Relaxed structures from a DFT study of C on N's site next to O on N's site in AlN (P63mc)

They can include metastable forms and reference structures, such as a clean host or a free molecule. Learned potentials proposed many of the starting structures, and made any amorphous part.

A periodic cell (Al150CN148O, charge +2, net moment 2 μB), relaxed in r2SCAN:
300
Lattice="15.5355 0 0 -7.7677 13.4541 0 0 0 14.9367" pbc="T T T"
Al 9.326 7.176 -0.001
N 0.001 1.793 1.897
N 3.106 1.791 1.902
N 6.21 1.795 1.899
N 9.319 1.798 1.898
N 12.429 1.798 1.898
N -1.552 4.487 1.899
N 1.553 4.48 1.9
N 4.659 4.484 1.917
N 7.767 4.486 1.901
N 10.875 4.487 1.898
N -3.106 7.177 1.9
N 0.004 7.177 1.904
N 3.109 7.166 1.916
N 6.207 7.174 1.922
N 9.319 7.176 1.902
N -4.662 9.866 1.9
N -1.555 9.868 1.9
N 1.538 9.882 1.892
N 4.668 9.88 1.899
N 7.766 9.866 1.903
N -6.215 12.556 1.9
N -3.109 12.557 1.899
N -0.006 12.564 1.895
N 3.106 12.564 1.898
N 6.216 12.561 1.897
Al 3.098 8.989 2.322
Al 4.667 6.266 2.402
Al 1.55 0.894 2.485
Al 4.66 0.893 2.486
Al 7.767 0.903 2.483
Al 10.875 0.91 2.485
Al 13.982 0.905 2.483
Al -0.007 3.582 2.484
Al 3.097 3.575 2.482
Al 6.225 3.578 2.479
Al 9.326 3.589 2.485
Al 12.428 3.591 2.486
Al -1.558 6.277 2.487
Al 1.535 6.261 2.483
Al 7.78 6.272 2.482
Al 10.878 6.278 2.486
Al -3.11 8.969 2.484
Al -0.012 8.969 2.477
Al 6.221 8.977 2.474
Al 9.325 8.97 2.483
Al -4.661 11.66 2.486
Al -1.557 11.664 2.485
Al 1.547 11.688 2.479
Al 4.662 11.688 2.48
Al 7.769 11.666 2.484
N 1.551 0.897 4.388
N 4.661 0.899 4.388
N 7.766 0.913 4.384
N 10.875 0.911 4.386
N 13.982 0.908 4.385
N -0.005 3.581 4.386
N 3.111 3.593 4.389
N 6.219 3.594 4.384
N 9.322 3.595 4.387
N 12.429 3.594 4.387
N 1.558 6.238 4.387
O 4.677 6.229 4.381
N -1.545 6.282 4.389
N 7.751 6.276 4.387
N 10.873 6.28 4.387
C 3.114 8.895 4.424
N -3.105 8.968 4.386
N 0.01 8.97 4.383
N 6.198 8.959 4.383
N 9.317 8.965 4.387
N -4.662 11.658 4.388
N -1.552 11.663 4.388
N 1.542 11.707 4.38
N 4.669 11.697 4.383
N 7.762 11.659 4.388
Al -0.002 1.791 4.981
Al 3.104 1.778 4.981
Al 6.215 1.787 4.98
Al 9.322 1.803 4.979
Al 12.429 1.805 4.979
Al 1.536 4.447 4.991
Al 4.671 4.389 5.001
Al -1.556 4.484 4.98
Al 7.779 4.478 4.985
Al 10.878 4.487 4.979
Al 3.082 7.053 5.033
Al -3.106 7.174 4.979
Al 0.002 7.169 4.984
Al 6.265 7.195 5
Al 9.329 7.173 4.98
Al -4.659 9.868 4.979
Al -1.569 9.875 4.981
Al 7.79 9.878 4.983
Al 1.472 9.967 4.995
Al 4.753 9.967 5.015
Al -6.211 12.557 4.979
Al -3.111 12.557 4.979
Al -0.018 12.587 4.98
Al 3.104 12.587 4.981
Al 6.23 12.587 4.983
N 0 1.79 6.879
N 3.108 1.793 6.877
N 6.212 1.796 6.877
N 9.319 1.796 6.877
N 12.429 1.796 6.878
N -1.551 4.484 6.878
N 1.553 4.475 6.883
N 4.662 4.49 6.867
N 7.765 4.484 6.879
N 10.874 4.486 6.878
N 3.121 7.138 6.893
N -3.106 7.175 6.877
N 0.011 7.171 6.878
N 6.196 7.164 6.866
N 9.314 7.174 6.876
N -4.663 9.864 6.876
N -1.549 9.864 6.875
N 1.56 9.867 6.874
N 4.659 9.867 6.881
N 7.759 9.86 6.875
N -6.217 12.554 6.877
N -3.107 12.555 6.877
N 0 12.559 6.877
N 3.107 12.561 6.877
N 6.212 12.556 6.879
Al 1.552 0.893 7.472
Al 4.66 0.893 7.472
Al 7.768 0.901 7.473
Al 10.875 0.907 7.471
Al 13.98 0.901 7.473
Al -0.007 3.579 7.477
Al 3.102 3.578 7.481
Al 6.223 3.581 7.48
Al 9.325 3.588 7.473
Al 12.428 3.59 7.47
Al -1.556 6.275 7.471
Al 1.54 6.256 7.493
Al 4.672 6.259 7.515
Al 7.774 6.27 7.477
Al 10.876 6.278 7.47
Al -3.109 8.967 7.47
Al -0.009 8.96 7.475
Al 3.106 8.957 7.471
Al 6.221 8.962 7.485
Al 9.324 8.967 7.473
Al -4.661 11.659 7.47
Al -1.555 11.661 7.471
Al 1.555 11.679 7.48
Al 4.656 11.682 7.485
Al 7.768 11.661 7.474
N 1.553 0.895 9.369
N 4.661 0.896 9.369
N 7.767 0.897 9.369
N 10.874 0.896 9.368
N 13.98 0.895 9.369
N 0 3.586 9.372
N 3.11 3.588 9.373
N 6.211 3.589 9.372
N 9.319 3.589 9.37
N 12.428 3.588 9.368
N -1.552 6.279 9.368
N 1.556 6.275 9.381
N 4.663 6.274 9.391
N 7.762 6.28 9.37
N 10.873 6.28 9.367
N -3.107 8.969 9.367
N 0.004 8.968 9.369
N 3.107 8.961 9.365
N 6.209 8.963 9.372
N 9.318 8.968 9.368
N -4.662 11.658 9.367
N -1.553 11.659 9.367
N 1.554 11.656 9.371
N 4.659 11.655 9.374
N 7.765 11.657 9.369
Al -0.001 1.791 9.961
Al 3.107 1.788 9.963
Al 6.213 1.79 9.962
Al 9.321 1.795 9.96
Al 12.428 1.796 9.96
Al -1.555 4.484 9.961
Al 1.552 4.476 9.969
Al 4.661 4.474 9.979
Al 7.768 4.483 9.965
Al 10.875 4.485 9.959
Al -3.108 7.175 9.959
Al -0.004 7.173 9.965
Al 3.105 7.172 9.977
Al 6.218 7.172 9.979
Al 9.323 7.175 9.962
Al -4.661 9.866 9.959
Al -1.556 9.867 9.959
Al 1.553 9.865 9.965
Al 4.658 9.864 9.969
Al 7.77 9.867 9.964
Al -6.214 12.555 9.959
Al -3.109 12.555 9.959
Al -0.004 12.558 9.96
Al 3.106 12.562 9.963
Al 6.217 12.558 9.963
N 0 1.792 11.859
N 3.106 1.793 11.861
N 6.213 1.794 11.861
N 9.32 1.795 11.858
N 12.428 1.794 11.858
N -1.554 4.485 11.859
N 1.554 4.482 11.866
N 4.66 4.483 11.874
N 7.766 4.486 11.863
N 10.874 4.486 11.858
N -3.108 7.175 11.858
N 0 7.175 11.863
N 3.108 7.175 11.878
N 6.213 7.175 11.875
N 9.319 7.175 11.861
N -4.662 9.865 11.858
N -1.554 9.866 11.858
N 1.555 9.865 11.867
N 4.658 9.864 11.87
N 7.765 9.865 11.862
N -6.215 12.555 11.858
N -3.108 12.556 11.857
N -0.001 12.557 11.858
N 3.106 12.558 11.86
N 6.214 12.556 11.86
Al 1.552 0.894 12.447
Al 4.66 0.894 12.448
Al 7.768 0.898 12.446
Al 10.874 0.902 12.446
Al 13.981 0.899 12.446
Al -0.004 3.584 12.448
Al 9.323 3.588 12.447
Al 12.427 3.589 12.446
Al -1.558 6.277 12.448
Al 1.547 6.273 12.449
Al 10.875 6.278 12.447
Al -3.109 8.968 12.446
Al -0.006 8.968 12.446
Al 9.323 8.969 12.448
Al -4.661 11.659 12.446
Al -1.556 11.66 12.446
Al 1.551 11.666 12.443
Al 4.661 11.666 12.445
Al 7.769 11.661 12.448
Al 3.104 3.581 12.454
Al 6.217 3.583 12.453
Al 4.663 6.274 12.457
Al 7.773 6.276 12.454
Al 3.105 8.971 12.456
Al 6.218 8.97 12.452
N 1.552 0.896 14.348
N 4.66 0.896 14.348
N 7.767 0.9 14.346
N 10.874 0.901 14.346
N 13.98 0.899 14.346
N -0.002 3.587 14.348
N 9.321 3.59 14.347
N 12.428 3.59 14.346
N -1.554 6.279 14.349
N 10.874 6.279 14.348
N -3.109 8.969 14.347
N -0.005 8.968 14.349
N -4.662 11.659 14.347
N -1.555 11.66 14.347
N 1.552 11.667 14.346
N 4.66 11.666 14.349
N 7.766 11.66 14.349
N 3.106 3.585 14.356
N 6.214 3.587 14.356
N 1.55 6.276 14.356
N 4.662 6.275 14.37
N 7.767 6.279 14.358
N 3.105 8.97 14.376
N 6.216 8.968 14.359
N 9.32 8.969 14.35
Al -0.001 1.792 14.932
Al 3.105 1.786 14.935
Al 6.213 1.789 14.933
Al 9.321 1.797 14.933
Al 12.428 1.798 14.933
Al -1.556 4.484 14.934
Al 1.547 4.475 14.934
Al 4.661 4.47 14.931
Al 7.772 4.481 14.935
Al 10.876 4.485 14.934
Al -3.109 7.176 14.934
Al -0.008 7.174 14.934
Al 3.099 7.164 14.909
Al 6.223 7.176 14.932
Al -4.66 9.867 14.934
Al -1.562 9.869 14.933
Al 1.534 9.881 14.909
Al 4.671 9.88 14.911
Al 7.775 9.871 14.934
Al -6.213 12.557 14.934
Al -3.11 12.556 14.934
Al -0.007 12.564 14.931
Al 3.105 12.567 14.931
Al 6.218 12.565 14.932

A periodic cell (Al150CN148O, charge +1, net moment 1 μB), relaxed in r2SCAN:
300
Lattice="15.5355 0 0 -7.7677 13.4541 0 0 0 14.9367" pbc="T T T"
Al 3.106 1.791 0.001
Al 6.214 1.791 -0.001
Al -1.556 4.485 0
Al 1.55 4.484 0.002
Al 4.66 4.479 0
Al 7.772 4.483 0.001
Al 10.876 4.485 -0.001
Al -3.108 7.177 0
Al -0.005 7.178 0.002
Al 6.22 7.18 -0.001
Al 9.326 7.178 0
N 0.002 1.797 1.898
N 3.108 1.797 1.903
N 6.211 1.797 1.901
N 9.32 1.795 1.899
N 12.429 1.795 1.899
N -1.554 4.486 1.901
N 1.554 4.487 1.903
N 4.659 4.493 1.921
N 7.768 4.485 1.903
N 10.874 4.485 1.9
N -3.108 7.176 1.901
N 0.001 7.177 1.906
N 3.111 7.187 1.935
N 6.21 7.175 1.922
N 9.32 7.176 1.902
N -4.659 9.869 1.897
N -1.557 9.87 1.896
N 1.545 9.877 1.897
N 4.681 9.883 1.889
N 7.776 9.87 1.895
N -6.211 12.56 1.898
N -3.108 12.56 1.899
N -0.005 12.562 1.896
N 3.107 12.559 1.898
N 6.222 12.564 1.893
Al 4.663 6.28 2.422
Al 3.118 9.016 2.428
Al 1.552 0.897 2.487
Al 4.66 0.896 2.489
Al 7.767 0.899 2.487
Al 10.875 0.9 2.489
Al 13.984 0.902 2.486
Al -0.005 3.586 2.488
Al 3.097 3.583 2.486
Al 6.223 3.583 2.484
Al 9.326 3.585 2.488
Al 12.428 3.587 2.489
Al -1.558 6.277 2.491
Al 1.54 6.274 2.497
Al 7.779 6.274 2.485
Al 10.877 6.277 2.488
Al -3.109 8.971 2.488
Al -0.012 8.971 2.491
Al 6.231 8.983 2.479
Al 9.329 8.972 2.487
Al -4.66 11.661 2.488
Al -1.557 11.662 2.488
Al 1.547 11.676 2.491
Al 4.669 11.682 2.484
Al 7.773 11.667 2.485
N 1.554 0.9 4.389
N 4.66 0.902 4.39
N 7.763 0.906 4.387
N 10.874 0.896 4.388
N 13.985 0.903 4.387
N -0.006 3.579 4.389
N 3.11 3.596 4.391
N 6.215 3.596 4.387
N 9.32 3.587 4.389
N 12.426 3.586 4.389
N 1.548 6.235 4.394
O 4.676 6.235 4.384
N -1.555 6.273 4.391
N 7.753 6.271 4.388
N 10.871 6.275 4.389
N -3.117 8.967 4.388
N -0.041 8.965 4.386
N 6.255 8.961 4.377
N 9.329 8.965 4.387
N -4.661 11.661 4.389
N -1.56 11.663 4.389
N 1.534 11.681 4.387
N 4.682 11.687 4.381
N 7.773 11.663 4.387
C 3.116 8.936 4.459
Al -0.003 1.79 4.982
Al 3.105 1.785 4.982
Al 6.216 1.788 4.981
Al 9.323 1.791 4.979
Al 12.427 1.792 4.978
Al 4.667 4.409 5
Al -1.558 4.48 4.981
Al 1.534 4.457 4.993
Al 7.778 4.477 4.986
Al 10.876 4.482 4.98
Al 3.047 7.125 5.033
Al -3.11 7.174 4.979
Al -0.008 7.174 4.981
Al 6.264 7.206 4.992
Al 9.327 7.175 4.979
Al -4.659 9.867 4.98
Al -1.576 9.869 4.981
Al 1.487 9.888 4.97
Al 4.732 9.901 4.955
Al 7.796 9.875 4.979
Al -6.21 12.559 4.979
Al -3.11 12.558 4.98
Al -0.012 12.569 4.98
Al 3.106 12.553 4.975
Al 6.227 12.573 4.979
N -0.001 1.79 6.881
N 3.108 1.796 6.88
N 6.212 1.797 6.879
N 9.319 1.793 6.879
N 12.427 1.792 6.878
N -1.555 4.481 6.881
N 1.549 4.473 6.887
N 4.662 4.491 6.869
N 7.766 4.483 6.881
N 10.873 4.483 6.879
N 3.115 7.133 6.902
N -3.11 7.174 6.879
N 0.003 7.17 6.88
N 6.197 7.164 6.863
N 9.314 7.173 6.877
N -4.663 9.865 6.879
N -1.559 9.865 6.881
N 1.544 9.864 6.88
N 4.665 9.863 6.866
N 7.767 9.862 6.877
N -6.214 12.557 6.879
N -3.109 12.558 6.879
N -0.005 12.559 6.88
N 3.106 12.554 6.875
N 6.216 12.556 6.878
Al 3.104 8.964 7.448
Al 1.552 0.895 7.472
Al 4.66 0.895 7.472
Al 7.767 0.897 7.471
Al 10.874 0.895 7.466
Al 13.98 0.896 7.471
Al -0.008 3.579 7.477
Al 3.101 3.582 7.48
Al 6.22 3.583 7.479
Al 9.324 3.584 7.472
Al 12.426 3.585 7.47
Al -1.558 6.275 7.47
Al 1.539 6.26 7.49
Al 4.665 6.266 7.508
Al 7.77 6.272 7.473
Al 10.874 6.276 7.47
Al -3.111 8.968 7.471
Al -0.01 8.964 7.472
Al 6.216 8.968 7.47
Al 9.323 8.968 7.472
Al -4.661 11.659 7.47
Al -1.557 11.66 7.47
Al 1.551 11.664 7.467
Al 4.659 11.665 7.465
Al 7.768 11.66 7.47
N 1.554 0.897 9.37
N 4.66 0.898 9.37
N 7.766 0.898 9.37
N 10.873 0.895 9.366
N 13.981 0.895 9.369
N -0.001 3.586 9.375
N 3.11 3.589 9.375
N 6.21 3.589 9.373
N 9.318 3.588 9.371
N 12.427 3.587 9.369
N -1.555 6.277 9.37
N 1.552 6.275 9.382
N 4.664 6.274 9.388
N 7.762 6.279 9.369
N 10.872 6.278 9.368
N -3.109 8.968 9.37
N -0.002 8.966 9.37
N 3.107 8.963 9.356
N 6.212 8.963 9.366
N 9.32 8.967 9.369
N -4.662 11.659 9.369
N -1.555 11.659 9.369
N 1.552 11.658 9.367
N 4.66 11.655 9.364
N 7.767 11.658 9.368
Al -0.002 1.791 9.961
Al 3.107 1.791 9.963
Al 6.213 1.791 9.963
Al 9.321 1.792 9.959
Al 12.427 1.793 9.958
Al -1.556 4.483 9.961
Al 1.551 4.48 9.969
Al 4.66 4.479 9.978
Al 7.768 4.484 9.964
Al 10.874 4.484 9.959
Al -3.109 7.174 9.959
Al -0.005 7.174 9.965
Al 3.104 7.176 9.967
Al 6.216 7.175 9.974
Al 9.321 7.175 9.961
Al -4.661 9.866 9.959
Al -1.556 9.866 9.959
Al 1.553 9.864 9.954
Al 4.657 9.863 9.956
Al 7.768 9.866 9.958
Al -6.214 12.556 9.958
Al -3.108 12.556 9.959
Al -0.002 12.556 9.957
Al 3.106 12.556 9.955
Al 6.214 12.556 9.956
N 0 1.794 11.86
N 3.107 1.795 11.862
N 6.213 1.796 11.862
N 9.32 1.794 11.858
N 12.427 1.794 11.857
N -1.554 4.485 11.86
N 1.554 4.485 11.868
N 4.66 4.486 11.875
N 7.766 4.486 11.864
N 10.874 4.485 11.859
N -3.108 7.175 11.859
N 0 7.175 11.864
N 3.108 7.177 11.869
N 6.213 7.175 11.872
N 9.319 7.174 11.86
N -4.661 9.866 11.858
N -1.554 9.866 11.858
N 1.555 9.865 11.858
N 4.66 9.865 11.86
N 7.766 9.865 11.858
N -6.214 12.558 11.857
N -3.108 12.558 11.858
N -0.001 12.558 11.857
N 3.107 12.557 11.855
N 6.214 12.557 11.855
Al 1.552 0.896 12.448
Al 4.66 0.896 12.449
Al 7.768 0.897 12.447
Al 10.875 0.898 12.445
Al 13.981 0.898 12.445
Al -0.003 3.587 12.45
Al 9.322 3.587 12.448
Al 12.427 3.587 12.447
Al -1.556 6.278 12.45
Al 10.875 6.278 12.448
Al -3.108 8.969 12.446
Al -0.002 8.97 12.446
Al 6.216 8.972 12.449
Al 9.322 8.97 12.446
Al -4.661 11.66 12.446
Al -1.555 11.661 12.446
Al 1.553 11.663 12.442
Al 4.661 11.664 12.441
Al 7.768 11.662 12.444
Al 3.105 3.585 12.456
Al 6.216 3.586 12.455
Al 1.551 6.279 12.453
Al 4.659 6.28 12.458
Al 7.77 6.278 12.454
Al 3.106 8.973 12.451
N 1.554 0.899 14.348
N 4.66 0.898 14.35
N 7.767 0.899 14.347
N 10.875 0.899 14.346
N 13.982 0.9 14.345
N 0 3.59 14.35
N 9.321 3.589 14.348
N 12.428 3.589 14.347
N 10.875 6.279 14.349
N -3.107 8.969 14.346
N -0.001 8.971 14.348
N 9.323 8.969 14.347
N -4.66 11.661 14.346
N -1.554 11.662 14.345
N 1.553 11.665 14.344
N 4.662 11.667 14.342
N 7.769 11.662 14.344
N 3.107 3.589 14.358
N 6.213 3.59 14.358
N -1.553 6.28 14.351
N 1.555 6.283 14.359
N 4.659 6.282 14.372
N 7.767 6.28 14.357
N 3.108 8.975 14.361
N 6.218 8.97 14.352
Al 0 1.795 14.934
Al 9.322 1.794 14.935
Al 12.428 1.795 14.935
Al 3.101 7.182 14.932
Al -4.659 9.868 14.934
Al -1.557 9.869 14.934
Al 1.544 9.876 14.926
Al 4.67 9.879 14.921
Al 7.776 9.872 14.932
Al -6.212 12.559 14.934
Al -3.108 12.557 14.935
Al -0.003 12.56 14.933
Al 3.107 12.562 14.933
Al 6.218 12.563 14.931

A periodic cell (Al150CN148O), relaxed in r2SCAN:
300
Lattice="15.5355 0 0 -7.7677 13.4541 0 0 0 14.9367" pbc="T T T"
Al 0 1.792 0.001
Al 9.32 1.795 0.001
Al 12.427 1.794 0.002
Al -1.555 4.484 0.002
Al 10.873 4.485 0.001
Al -3.111 7.176 -0.001
Al -4.663 9.867 0
Al -1.559 9.869 -0.001
Al -6.215 12.557 0
Al -3.109 12.558 0
Al -0.003 12.559 -0.001
Al 3.106 12.558 0.001
Al 6.215 12.557 0
O 3.075 7.193 1.843
N 0.002 1.797 1.901
N 3.106 1.794 1.896
N 6.212 1.792 1.895
N 9.32 1.793 1.901
N 12.428 1.793 1.901
N -1.549 4.487 1.901
N 1.568 4.499 1.896
N 4.654 4.477 1.86
N 7.762 4.487 1.898
N 10.874 4.485 1.901
N -3.105 7.178 1.899
N 0.012 7.181 1.895
N 6.217 7.184 1.86
N 9.322 7.178 1.895
N 4.655 9.845 1.896
N -4.662 9.867 1.899
N -1.555 9.867 1.899
N 1.554 9.852 1.895
N 7.766 9.867 1.896
N -6.215 12.557 1.899
N -3.109 12.557 1.899
N -0.001 12.553 1.899
N 3.106 12.551 1.901
N 6.212 12.553 1.901
Al 1.555 0.896 2.492
Al 4.659 0.897 2.491
Al 7.765 0.897 2.491
Al 10.874 0.897 2.492
Al 13.982 0.896 2.492
Al 0.003 3.588 2.493
Al 3.118 3.584 2.502
Al 6.21 3.585 2.495
Al 9.317 3.59 2.492
Al 12.428 3.588 2.492
Al 4.731 6.237 2.522
Al -1.558 6.28 2.492
Al 1.513 6.258 2.513
Al 7.768 6.283 2.495
Al 10.873 6.28 2.491
Al -3.111 8.971 2.491
Al -0.01 8.974 2.497
Al 3.104 9.014 2.513
Al 6.223 8.961 2.501
Al 9.32 8.97 2.491
Al -4.662 11.661 2.491
Al -1.557 11.662 2.491
Al 1.55 11.662 2.492
Al 4.662 11.657 2.493
Al 7.769 11.659 2.492
N 1.549 0.891 4.39
N 4.659 0.889 4.39
N 7.769 0.89 4.389
N 10.874 0.896 4.39
N 13.981 0.897 4.39
N 0.003 3.592 4.39
N 3.094 3.557 4.391
N 6.22 3.56 4.389
N 9.319 3.588 4.39
N 12.429 3.588 4.39
N -1.559 6.282 4.388
N 1.525 6.294 4.38
C 4.642 6.289 4.398
N 7.794 6.287 4.389
N 10.881 6.28 4.389
N -3.109 8.971 4.391
N -0.01 8.975 4.392
N 3.079 8.986 4.38
N 6.234 8.996 4.391
N 9.326 8.974 4.39
N -4.661 11.66 4.39
N -1.556 11.66 4.391
N 1.548 11.663 4.388
N 4.658 11.655 4.39
N 7.771 11.666 4.39
Al 0.001 1.795 4.979
Al 3.103 1.783 4.984
Al 6.215 1.786 4.982
Al 9.318 1.795 4.978
Al 12.427 1.794 4.979
Al -1.554 4.486 4.98
Al 1.566 4.489 4.981
Al 4.656 4.481 4.989
Al 7.755 4.491 4.975
Al 10.872 4.486 4.978
Al -3.11 7.177 4.982
Al -0.016 7.183 4.988
Al 3.099 7.18 5.008
Al 6.215 7.181 4.989
Al 9.328 7.178 4.982
Al -4.661 9.868 4.982
Al -1.561 9.87 4.984
Al 1.539 9.876 4.988
Al 4.663 9.853 4.981
Al 7.775 9.875 4.984
Al -6.215 12.557 4.981
Al -3.109 12.556 4.982
Al -0.003 12.558 4.982
Al 3.105 12.556 4.98
Al 6.213 12.555 4.979
N -0.002 1.795 6.88
N 3.103 1.787 6.885
N 6.215 1.786 6.883
N 9.32 1.793 6.879
N 12.427 1.794 6.879
N -1.555 4.486 6.88
N 1.552 4.49 6.882
N 4.658 4.458 6.908
N 7.766 4.485 6.88
N 10.875 4.485 6.879
N -3.108 7.177 6.881
N -0.009 7.178 6.886
N 3.076 7.193 6.916
N 6.235 7.19 6.908
N 9.328 7.178 6.883
N -4.66 9.868 6.882
N -1.556 9.867 6.883
N 1.547 9.872 6.886
N 4.655 9.864 6.882
N 7.771 9.873 6.885
N -6.215 12.557 6.882
N -3.109 12.555 6.882
N -0.002 12.556 6.881
N 3.105 12.557 6.88
N 6.212 12.557 6.879
Al 4.659 6.279 7.422
Al 1.551 0.896 7.471
Al 4.659 0.896 7.47
Al 7.767 0.896 7.47
Al 10.873 0.898 7.468
Al 13.98 0.897 7.468
Al 0 3.589 7.467
Al 3.105 3.583 7.474
Al 6.214 3.583 7.472
Al 9.318 3.589 7.465
Al 12.426 3.588 7.468
Al -1.558 6.278 7.473
Al 1.545 6.281 7.484
Al 7.771 6.28 7.472
Al 10.875 6.278 7.47
Al -3.11 8.97 7.471
Al -0.004 8.971 7.475
Al 3.1 8.975 7.484
Al 6.217 8.972 7.474
Al 9.321 8.97 7.47
Al -4.662 11.661 7.47
Al -1.556 11.661 7.471
Al 1.551 11.664 7.473
Al 4.659 11.659 7.467
Al 7.767 11.663 7.471
N 1.55 0.896 9.371
N 4.659 0.896 9.371
N 7.768 0.896 9.37
N 10.874 0.897 9.369
N 13.98 0.898 9.369
N -0.004 3.587 9.369
N 3.099 3.584 9.377
N 6.218 3.584 9.374
N 9.323 3.586 9.367
N 12.427 3.587 9.369
N -1.557 6.278 9.373
N 1.545 6.277 9.384
N 4.657 6.28 9.355
N 7.773 6.276 9.374
N 10.876 6.278 9.37
N -3.109 8.969 9.371
N -0.002 8.97 9.376
N 3.104 8.977 9.384
N 6.213 8.977 9.377
N 9.321 8.97 9.371
N -4.662 11.661 9.371
N -1.555 11.661 9.372
N 1.552 11.662 9.373
N 4.659 11.663 9.369
N 7.766 11.663 9.371
Al 4.66 4.487 9.941
Al 3.109 7.174 9.947
Al 6.211 7.174 9.941
Al -0.002 1.794 9.958
Al 3.105 1.791 9.957
Al 6.214 1.792 9.957
Al 9.321 1.794 9.957
Al 12.427 1.794 9.958
Al -1.556 4.484 9.959
Al 1.549 4.482 9.96
Al 7.77 4.483 9.955
Al 10.874 4.484 9.957
Al -3.11 7.176 9.96
Al -0.005 7.176 9.963
Al 9.322 7.176 9.957
Al -4.662 9.867 9.958
Al -1.557 9.868 9.959
Al 1.55 9.87 9.963
Al 4.66 9.871 9.96
Al 7.768 9.869 9.957
Al -6.216 12.558 9.959
Al -3.109 12.558 9.958
Al -0.002 12.559 9.96
Al 3.106 12.559 9.959
Al 6.213 12.558 9.958
N -0.002 1.794 11.859
N 3.105 1.791 11.857
N 6.213 1.79 11.857
N 9.321 1.794 11.858
N 12.427 1.794 11.859
N -1.555 4.484 11.86
N 1.549 4.484 11.862
N 4.66 4.485 11.851
N 7.77 4.483 11.854
N 10.874 4.484 11.858
N -3.108 7.176 11.86
N -0.004 7.177 11.865
N 3.105 7.176 11.863
N 6.213 7.175 11.851
N 9.323 7.177 11.857
N -4.661 9.867 11.859
N -1.556 9.867 11.86
N 1.55 9.869 11.865
N 4.658 9.87 11.862
N 7.769 9.869 11.857
N -6.215 12.557 11.859
N -3.109 12.556 11.859
N -0.002 12.557 11.86
N 3.106 12.558 11.86
N 6.213 12.558 11.859
Al 1.552 0.896 12.447
Al 4.66 0.896 12.445
Al 7.767 0.898 12.447
Al 10.874 0.898 12.448
Al 13.98 0.897 12.448
Al -0.003 3.586 12.448
Al 3.106 3.584 12.436
Al 6.216 3.586 12.436
Al 9.321 3.587 12.447
Al 12.426 3.587 12.448
Al -1.559 6.277 12.448
Al 1.548 6.276 12.436
Al 4.664 6.276 12.43
Al 7.77 6.277 12.436
Al 10.873 6.278 12.447
Al -3.11 8.97 12.447
Al -0.005 8.972 12.446
Al 3.106 8.975 12.436
Al 6.216 8.971 12.436
Al 9.321 8.97 12.445
Al -4.662 11.661 12.447
Al -1.556 11.662 12.447
Al 1.552 11.664 12.448
Al 4.66 11.663 12.448
Al 7.767 11.661 12.447
N 1.552 0.897 14.347
N 4.66 0.897 14.345
N 7.768 0.897 14.347
N 10.874 0.896 14.349
N 13.981 0.897 14.349
N 3.103 3.585 14.335
N 6.217 3.586 14.334
N 9.321 3.587 14.348
N 12.428 3.588 14.349
N -1.554 6.278 14.349
N 4.654 6.282 14.347
N 7.77 6.276 14.334
N 10.875 6.278 14.347
N -3.109 8.97 14.347
N -0.003 8.97 14.347
N 6.214 8.973 14.335
N 9.32 8.969 14.345
N -4.662 11.66 14.347
N -1.555 11.661 14.347
N 1.553 11.66 14.349
N 7.766 11.661 14.347
N 0 3.589 14.35
N 1.554 6.28 14.354
N 3.105 8.968 14.354
N 4.659 11.659 14.35
Al 3.107 1.792 14.934
Al 6.213 1.794 14.933
Al 1.557 4.477 14.93
Al 4.661 4.473 14.916
Al 7.766 4.485 14.934
Al -0.008 7.179 14.93
Al 3.105 7.176 14.853
Al 6.224 7.18 14.916
Al 9.32 7.175 14.933
Al 1.546 9.87 14.93
Al 4.668 9.867 14.93
Al 7.768 9.867 14.934
